Relaxed crystal structures

Cs2O (Pnnm), relaxed in r2SCAN:
{"group": "Pnnm", "cell": {"a": 7.186, "b": 6.387, "c": 4.285}, "sites": [["O", "2a", 0, 0, 0], ["Cs", "4g", 0.2563, 0.4113, 0]]}

PbO2 (Pnnm), relaxed in r2SCAN:
{"group": "Pnnm", "cell": {"a": 4.973, "b": 5.008, "c": 3.407}, "sites": [["Pb", "2a", 0, 0, 0], ["O", "4g", 0.2985, 0.316, 0]]}

FeSb2 (Pnnm), relaxed in r2SCAN:
{"group": "Pnnm", "cell": {"a": 5.802, "b": 6.622, "c": 3.295}, "sites": [["Fe", "2a", 0, 0, 0], ["Sb", "4g", 0.1919, 0.3594, 0]]}

Ca2C (P42/mnm), relaxed in r2SCAN:
{"group": "P4_2/mnm", "cell": {"a": 5.978, "c": 4.011}, "sites": [["Ca", "4f", 0.3083, 0.3083, 0], ["C", "2a", 0, 0, 0]]}

ZrS2 (Pnnm), relaxed in HSEsol:
{"group": "Pnnm", "cell": {"a": 5.728, "b": 6.246, "c": 3.681}, "sites": [["Zr", "2a", 0, 0, 0], ["S", "4g", 0.2575, 0.3406, 0]]}

Tl2O (Immm), relaxed in r2SCAN:
{"group": "Immm", "cell": {"a": 3.39, "b": 6.589, "c": 7.447}, "sites": [["Tl", "4i", 0, 0, 0.2269], ["O", "2b", 0, 0.5, 0.5]]}
